Relaxed structures from a DFT study of a free-standing (01-12) film of 4 cation layers cut from α (corundum, R-3c) Ga2O3; indexed on a 5.0 × 5.0 × 13.4 Å cell, bare

They can include metastable forms, forms that only their symmetry keeps from distorting, and reference structures, such as a clean host or a free molecule. Many lattices were held, and may come from another functional. Learned potentials proposed many of the starting structures, and made any amorphous part.

A film (8 Ga and 12 O atoms), relaxed in r2SCAN+rVV10:
20
Lattice="4.9907 0 0 0 5.3259 0 0 0 19.8" pbc="T T F"
O 4.234 0.599 7.025
O 3.262 3.262 7.025
Ga 4.847 2.368 7.437
Ga 2.649 5.031 7.436
O 1.523 1.193 7.96
O 0.982 3.857 7.96
Ga 0.034 0.009 8.784
Ga 2.47 2.672 8.784
O 4.216 1.944 9.27
O 3.279 4.607 9.27
O 0.784 0.138 10.53
O 1.721 2.801 10.53
Ga 4.966 2.076 11.017
Ga 2.53 4.739 11.017
O 3.478 0.89 11.841
O 4.018 3.553 11.841
Ga 2.352 2.379 12.364
Ga 0.153 5.042 12.364
O 0.767 1.485 12.775
O 1.738 4.148 12.775
